Relaxed crystal structures

TlNi2Se2 (I4/mmm), relaxed in r2SCAN+rVV10:
{"group": "I4/mmm", "cell": {"a": 3.693, "c": 14.431}, "sites": [["Tl", "2a", 0, 0, 0], ["Ni", "4d", 0, 0.5, 0.25], ["Se", "4e", 0, 0, 0.3533]]}

TlNi2Se2 (I4/mmm), no spin, relaxed in r2SCAN+rVV10:
{"group": "I4/mmm", "cell": {"a": 3.84, "c": 13.253}, "sites": [["Tl", "2a", 0, 0, 0], ["Ni", "4d", 0, 0.5, 0.25], ["Se", "4e", 0, 0, 0.3514]]}

Ag2CdSe2 (P-3m1), relaxed in r2SCAN+rVV10:
{"group": "P-3m1", "cell": {"a": 4.19, "c": 7.131}, "sites": [["Cd", "1a", 0, 0, 0], ["Ag", "2d", "1/3", "2/3", 0.6008], ["Se", "2d", "1/3", "2/3", 0.2133]]}

Ag2ZnSe2 (P-4m2), relaxed in r2SCAN+rVV10:
{"group": "P-4m2", "cell": {"a": 4.121, "c": 6.402}, "sites": [["Zn", "1a", 0, 0, 0], ["Ag", "1c", 0.5, 0.5, 0.5], ["Ag", "1d", 0, 0, 0.5], ["Se", "2g", 0, 0.5, 0.2138]]}

Hg2PtSe2 (Pbam), relaxed in r2SCAN+rVV10:
{"group": "Pbam", "cell": {"a": 5.572, "b": 11.218, "c": 3.596}, "sites": [["Hg", "4g", 0.12, 0.3496, 0], ["Pt", "2a", 0, 0, 0], ["Se", "4h", 0.1914, 0.1207, 0.5]]}

Ag2HgSe2 (P-3m1), relaxed in r2SCAN+rVV10:
{"group": "P-3m1", "cell": {"a": 4.206, "c": 7.204}, "sites": [["Hg", "1a", 0, 0, 0], ["Ag", "2d", "1/3", "2/3", 0.601], ["Se", "2d", "1/3", "2/3", 0.2204]]}

Ag2ZnSe2 (P21), relaxed in r2SCAN+rVV10:
{"group": "P2_1", "cell": {"a": 4.059, "b": 6.71, "c": 15.483, "beta": 89.62}, "sites": [["Se", "2a", 0.1003, 0.485, 0.0592], ["Ag", "2a", 0.5809, 0.7653, 0.0652], ["Ag", "2a", 0.1654, 0.0979, 0.0978], ["Ag", "2a", 0.6192, 0.4144, 0.1871], ["Ag", "2a", 0.1081, 0.7285, 0.2019], ["Se", "2a", 0.6316, 0.0146, 0.2135], ["Se", "2a", 0.4892, 0.5397, 0.3481], ["Zn", "2a", 0.5102, 0.9072, 0.3624], ["Zn", "2a", 0.9912, 0.4121, 0.4213], ["Se", "2a", 1.0111, 0.0431, 0.4307]]}

Ag2CdSe2 (P21), relaxed in r2SCAN+rVV10:
{"group": "P2_1", "cell": {"a": 4.252, "b": 6.93, "c": 15.635, "beta": 92.47}, "sites": [["Se", "2a", 0.1206, 0.485, 0.0502], ["Ag", "2a", 0.5624, 0.7594, 0.0641], ["Ag", "2a", 0.1977, 0.1058, 0.0955], ["Ag", "2a", 0.6869, 0.3925, 0.1645], ["Ag", "2a", 0.1024, 0.7279, 0.1894], ["Se", "2a", 0.6754, 0.0077, 0.2017], ["Se", "2a", 0.4454, 0.5087, 0.3154], ["Cd", "2a", 0.4971, 0.8829, 0.3546], ["Cd", "2a", 0.9631, 0.3896, 0.4035], ["Se", "2a", 0.0139, 0.0149, 0.436]]}

LiAg2Se2 (P-3m1), relaxed in r2SCAN:
{"group": "P-3m1", "cell": {"a": 4.192, "c": 6.859}, "sites": [["Li", "1a", 0, 0, 0], ["Ag", "2d", "1/3", "2/3", 0.6197], ["Se", "2d", "1/3", "2/3", 0.218]]}

Ag2BiSe2 (P-3m1), relaxed in r2SCAN:
{"group": "P-3m1", "cell": {"a": 4.486, "c": 7.018}, "sites": [["Bi", "1a", 0, 0, 0], ["Ag", "2d", "1/3", "2/3", 0.6109], ["Se", "2d", "1/3", "2/3", 0.2224]]}

Zn2GaSe2 (Pmm2), relaxed in r2SCAN+rVV10:
{"group": "Pmm2", "cell": {"a": 3.939, "b": 3.953, "c": 28.048}, "sites": [["Zn", "1a", 0, 0, 0], ["Se", "1b", 0, 0.5, 0.0535], ["Zn", "1d", 0.5, 0.5, 0.1049], ["Se", "1c", 0.5, 0, 0.1555], ["Zn", "1a", 0, 0, 0.2067], ["Se", "1b", 0, 0.5, 0.2573], ["Zn", "1d", 0.5, 0.5, 0.3086], ["Se", "1c", 0.5, 0, 0.3591], ["Zn", "1a", 0, 0, 0.4104], ["Se", "1b", 0, 0.5, 0.461], ["Zn", "1d", 0.5, 0.5, 0.5122], ["Se", "1c", 0.5, 0, 0.5628], ["Zn", "1a", 0, 0, 0.614], ["Se", "1b", 0, 0.5, 0.6646], ["Zn", "1d", 0.5, 0.5, 0.716], ["Se", "1c", 0.5, 0, 0.767], ["Ga", "1a", 0, 0, 0.832], ["Ga", "1d", 0.5, 0.5, 0.8683], ["Ga", "1b", 0, 0.5, 0.9319], ["Ga", "1c", 0.5, 0, 0.9371]]}

Hg2TiSe2 (P-3m1), relaxed in r2SCAN+rVV10:
{"group": "P-3m1", "cell": {"a": 3.511, "c": 11.315}, "sites": [["Ti", "1a", 0, 0, 0], ["Hg", "2d", "1/3", "2/3", 0.6135], ["Se", "2d", "1/3", "2/3", 0.1361]]}

Ag2MnSe2 (P-3m1), relaxed in r2SCAN+rVV10:
{"group": "P-3m1", "cell": {"a": 4.116, "c": 6.983}, "sites": [["Mn", "1a", 0, 0, 0], ["Ag", "2d", "1/3", "2/3", 0.6048], ["Se", "2d", "1/3", "2/3", 0.2011]]}
